Relaxed structures: Pn-3m Cu2O(110) on Pm-3m SrZrO3(110)

1 cell of Cu2O(110) on 1 of SrZrO3(110), with [001] along [001]; the film is strained by −2.4% and −2.4% in the plane and +4.0% along its normal. The learned potential PET-MAD placed the film on the substrate, for up to three pairs of terminations. DFT then relaxed up to 6 Å on each side of the interface, with the rest of the substrate held and the rest of the film rigid, and the same atoms of each slab alone.

The interface (32 Cu, 37 O, 7 Sr and 7 Zr atoms), relaxed in r2SCAN+rVV10:
83
Lattice="4.1398 0 0 0 5.8546 0 0 0 57.6" pbc="T T F"
O 2.075 4.827 6.939
O 0.002 2.68 7.647
Sr 0.002 0.119 7.795
Zr 2.072 3.133 7.85
O 2.071 1.164 9.009
O 2.069 4.005 9.61
Zr 2.07 0.033 10.687
O 0.001 5.761 10.728
Sr 0 3.079 10.893
O 2.07 1.464 12.204
O 2.07 4.391 12.204
Sr 0 0 13.667
O 0 2.927 13.667
Zr 2.07 2.927 13.667
O 2.07 1.464 15.131
O 2.07 4.391 15.131
O 0 0 16.595
Zr 2.07 0 16.595
Sr 0 2.927 16.595
O 2.07 1.464 18.058
O 2.07 4.391 18.058
Sr 0 0 19.522
O 0 2.927 19.522
Zr 2.07 2.927 19.522
O 2.07 1.464 20.985
O 2.07 4.391 20.985
Zr 2.067 0.001 22.448
Sr 0.004 2.987 22.469
O 0 5.847 22.48
O 2.091 4.119 23.679
O 2.066 1.291 24.092
Sr 4.108 0.133 25.112
O 0.007 2.758 25.29
Zr 2.068 3.039 25.424
O 2.092 4.945 26.185
O 2.151 2.326 27.607
Cu 1.151 5.109 27.709
Cu 3.104 0.945 28.388
Cu 3.186 3.684 28.43
O 4.001 5.286 28.982
Cu 1.193 2.414 29.305
Cu 1.273 5.54 30.162
O 0.603 2.653 31.101
Cu 3.607 1.237 31.361
Cu 3.595 4.067 31.404
O 2.553 5.591 31.472
Cu 1.338 2.65 32.827
Cu 1.339 5.577 32.828
Cu 3.41 1.189 34.384
O 2.31 2.65 34.386
Cu 3.41 4.111 34.386
O 0.366 5.578 34.386
Cu 1.339 2.65 35.944
Cu 1.338 5.577 35.944
Cu 3.41 1.184 37.502
O 0.366 2.65 37.502
Cu 3.41 4.116 37.501
O 2.31 5.577 37.502
Cu 1.338 2.65 39.06
Cu 1.339 5.577 39.061
Cu 3.41 1.189 40.617
O 2.31 2.65 40.619
Cu 3.41 4.111 40.619
O 0.366 5.578 40.619
Cu 1.339 2.65 42.177
Cu 1.338 5.577 42.177
Cu 3.41 1.184 43.736
O 0.366 2.65 43.735
Cu 3.41 4.116 43.734
O 2.31 5.577 43.735
Cu 1.338 2.65 45.293
Cu 1.339 5.577 45.294
Cu 3.439 1.206 46.839
O 2.316 2.656 46.831
Cu 3.44 4.105 46.844
O 0.388 5.583 46.853
Cu 1.206 2.648 48.304
Cu 1.402 5.579 48.403
Cu 3.596 1.074 49.774
Cu 3.595 4.228 49.766
O 2.413 5.579 49.913
O 0.39 2.652 49.992
Cu 2.126 2.656 50.695

The strained slab of Pn-3m Cu2O(110) alone (32 Cu and 16 O atoms), relaxed in r2SCAN+rVV10:
48
Lattice="4.1398 0 0 0 5.8546 0 0 0 38.4" pbc="T T F"
Cu 2.178 5.608 7.595
O 0.421 5.608 8.206
O 2.465 2.68 8.358
Cu 3.652 1.332 8.486
Cu 3.651 4.029 8.486
Cu 1.468 2.68 9.882
Cu 1.217 5.607 9.928
Cu 3.454 1.208 11.407
O 0.416 2.68 11.406
Cu 3.453 4.152 11.406
O 2.33 5.608 11.408
Cu 1.371 2.678 12.965
Cu 1.372 5.605 12.966
Cu 3.443 1.217 14.522
O 2.343 2.678 14.524
Cu 3.444 4.139 14.524
O 0.4 5.606 14.524
Cu 1.372 2.678 16.082
Cu 1.371 5.606 16.082
Cu 3.444 1.212 17.64
O 0.4 2.679 17.64
Cu 3.443 4.145 17.639
O 2.343 5.606 17.64
Cu 1.371 2.678 19.198
Cu 1.372 5.605 19.199
Cu 3.443 1.217 20.756
O 2.343 2.678 20.757
Cu 3.444 4.139 20.757
O 0.4 5.606 20.757
Cu 1.372 2.678 22.315
Cu 1.371 5.606 22.315
Cu 3.444 1.212 23.873
O 0.4 2.679 23.873
Cu 3.443 4.145 23.872
O 2.343 5.606 23.873
Cu 1.371 2.678 25.431
Cu 1.372 5.605 25.432
Cu 3.472 1.234 26.977
O 2.349 2.685 26.969
Cu 3.474 4.133 26.983
O 0.421 5.612 26.991
Cu 1.239 2.677 28.442
Cu 1.435 5.607 28.541
Cu 3.63 1.103 29.912
Cu 3.628 4.256 29.904
O 0.423 2.68 30.13
O 2.447 5.607 30.051
Cu 2.16 2.685 30.833
